Relaxed surfaces of TiAlSi (Cmcm)

Miller indices refer to the conventional cell with roughly a = 3.7 Å, b = 13.3 Å, c = 3.7 Å. A slab's termination, or an adsorbate's site, needn't be the most stable one. Unless it was free, the lattice is the bulk crystal's, which may come from another functional.

A (131) slab (8 Al, 8 Si and 8 Ti atoms), relaxed in RPBE:
24
Lattice="5.2672 0 0 1.233 7.7575 0 0 0 21.7036" pbc="T T F"
Si 3.369 5.597 7.283
Al 0.729 0.526 7.421
Al 3.395 0.564 7.414
Si 2.064 3.365 7.402
Ti 4.665 3.128 7.563
Ti 5.969 5.676 7.583
Ti 2.051 1.718 9.665
Si 0.746 4.173 9.657
Ti 3.361 4.394 9.721
Al 1.964 6.94 9.711
Al 4.597 6.954 9.71
Si 4.709 1.896 9.819
Si 3.471 2.895 11.884
Ti 4.819 0.397 11.982
Si 2.167 0.618 12.047
Ti 0.862 3.073 12.039
Al 2.182 5.608 11.993
Al 4.816 5.594 11.993
Ti 3.515 1.663 14.14
Ti 3.444 6.873 14.12
Si 0.848 1.426 14.301
Al 4.785 4.227 14.289
Al 2.184 4.265 14.282
Si 6.044 6.951 14.421

A (131) slab with OH added as an adsorbate (16 Al, 1 H, 1 O, 16 Si and 16 Ti atoms), relaxed in RPBE with the first 24 atoms held:
50
Lattice="-4.0342 7.7575 0 -6.5003 -7.7575 0 0 0 21.7036" pbc="T T F"
Si -8.398 -2.16 6.033
Si -3.131 -2.16 6.033
Si -4.436 -4.393 6.152
Al -9.806 0.526 6.171
Al -4.538 0.526 6.171
Al -7.14 0.564 6.164
Al -1.873 0.564 6.164
Si -3.203 3.365 6.152
Ti -7.102 -4.629 6.313
Ti -5.798 -2.082 6.333
Ti -5.869 3.128 6.313
Ti -4.565 5.676 6.333
Si -5.754 -3.585 8.407
Ti -8.483 1.718 8.415
Ti -3.216 1.718 8.415
Si -4.521 4.173 8.407
Ti -8.406 -3.364 8.471
Ti -3.139 -3.364 8.471
Al -9.803 -0.817 8.461
Al -7.171 -0.804 8.46
Al -4.536 -0.817 8.461
Al -1.903 -0.804 8.46
Si -7.058 -5.862 8.569
Si -5.825 1.896 8.569
Si -7.064 2.895 10.594
Si -1.807 2.868 10.611
Ti -5.728 0.411 10.694
Ti -0.462 0.4 10.715
Al -5.734 5.606 10.743
Al -3.09 5.63 10.745
Ti -5.639 -4.683 10.802
Al -6.947 -2.174 10.835
Al -4.339 -2.159 10.805
Si -8.385 0.631 10.781
Si -3.109 0.608 10.773
Ti -4.41 3.095 10.823
Ti -7.018 1.7 12.833
Ti -8.344 -0.85 12.863
Ti -3.071 -0.855 12.865
Ti -1.772 1.659 12.873
Si -5.653 -6.312 12.979
Si -4.424 1.454 13.023
Al -3.086 4.315 13.05
Si -5.743 -0.68 13.122
Al -5.753 4.267 13.06
Al -7.004 -3.597 13.166
Al -4.307 -3.556 13.153
Si -4.507 6.969 13.164
O -5.649 -3.526 14.527
H -5.654 -2.665 14.988

A (131) slab with OH added as an adsorbate (16 Al, 1 H, 1 O, 16 Si and 16 Ti atoms), relaxed in RPBE with the first 24 atoms held:
50
Lattice="-4.0342 7.7575 0 -6.5003 -7.7575 0 0 0 21.7036" pbc="T T F"
Si -8.398 -2.16 6.033
Si -3.131 -2.16 6.033
Si -4.436 -4.393 6.152
Al -9.806 0.526 6.171
Al -4.538 0.526 6.171
Al -7.14 0.564 6.164
Al -1.873 0.564 6.164
Si -3.203 3.365 6.152
Ti -7.102 -4.629 6.313
Ti -5.798 -2.082 6.333
Ti -5.869 3.128 6.313
Ti -4.565 5.676 6.333
Si -5.754 -3.585 8.407
Ti -8.483 1.718 8.415
Ti -3.216 1.718 8.415
Si -4.521 4.173 8.407
Ti -8.406 -3.364 8.471
Ti -3.139 -3.364 8.471
Al -9.803 -0.817 8.461
Al -7.171 -0.804 8.46
Al -4.536 -0.817 8.461
Al -1.903 -0.804 8.46
Si -7.058 -5.862 8.569
Si -5.825 1.896 8.569
Si -1.793 2.894 10.626
Al -5.721 5.612 10.649
Al -6.953 -2.173 10.701
Ti -5.728 0.392 10.741
Ti -0.462 0.392 10.695
Si -7.065 2.884 10.683
Al -3.093 5.612 10.747
Ti -5.638 -4.668 10.836
Al -4.32 -2.168 10.77
Si -8.363 0.608 10.78
Si -3.113 0.614 10.784
Ti -4.408 3.083 10.824
Ti -8.284 -0.889 12.847
Si -5.664 -6.469 12.895
Ti -3.035 -0.9 12.857
Ti -1.721 1.666 12.878
Al -5.685 4.414 12.938
Al -6.946 -3.457 13.006
Si -4.391 1.379 13.002
Ti -7.013 1.735 13.033
Al -3.03 4.247 13.02
Si -4.471 6.919 13.14
Al -4.292 -3.401 13.228
Si -5.7 -0.792 13.203
O -7.812 3.049 14.522
H -4.503 -5.156 15.001

A (131) slab with OH added as an adsorbate (16 Al, 1 H, 1 O, 16 Si and 16 Ti atoms), relaxed in RPBE with the first 24 atoms held:
50
Lattice="-4.0342 7.7575 0 -6.5003 -7.7575 0 0 0 21.7036" pbc="T T F"
Si -8.398 -2.16 6.033
Si -3.131 -2.16 6.033
Si -4.436 -4.393 6.152
Al -9.806 0.526 6.171
Al -4.538 0.526 6.171
Al -7.14 0.564 6.164
Al -1.873 0.564 6.164
Si -3.203 3.365 6.152
Ti -7.102 -4.629 6.313
Ti -5.798 -2.082 6.333
Ti -5.869 3.128 6.313
Ti -4.565 5.676 6.333
Si -5.754 -3.585 8.407
Ti -8.483 1.718 8.415
Ti -3.216 1.718 8.415
Si -4.521 4.173 8.407
Ti -8.406 -3.364 8.471
Ti -3.139 -3.364 8.471
Al -9.803 -0.817 8.461
Al -7.171 -0.804 8.46
Al -4.536 -0.817 8.461
Al -1.903 -0.804 8.46
Si -7.058 -5.862 8.569
Si -5.825 1.896 8.569
Si -1.806 2.885 10.623
Al -6.951 -2.161 10.727
Al -4.318 -2.133 10.698
Ti -5.739 0.396 10.707
Ti -0.458 0.396 10.716
Si -7.067 2.86 10.67
Al -5.716 5.592 10.692
Al -3.087 5.608 10.747
Ti -5.647 -4.655 10.835
Si -8.364 0.64 10.815
Si -3.115 0.616 10.771
Ti -4.431 3.083 10.869
Ti -8.292 -0.879 12.849
Ti -3.042 -0.902 12.836
Si -4.369 1.309 12.91
Ti -1.731 1.67 12.892
Si -5.665 -6.396 12.96
Al -7.014 -3.506 13.033
Al -4.349 -3.357 12.992
Al -5.768 4.37 13.014
Si -5.702 -0.867 13.099
Al -3.102 4.328 13.064
Si -4.482 6.938 13.156
Ti -7.011 1.735 13.254
O -6.938 1.915 15.073
H -6.676 1.532 15.92
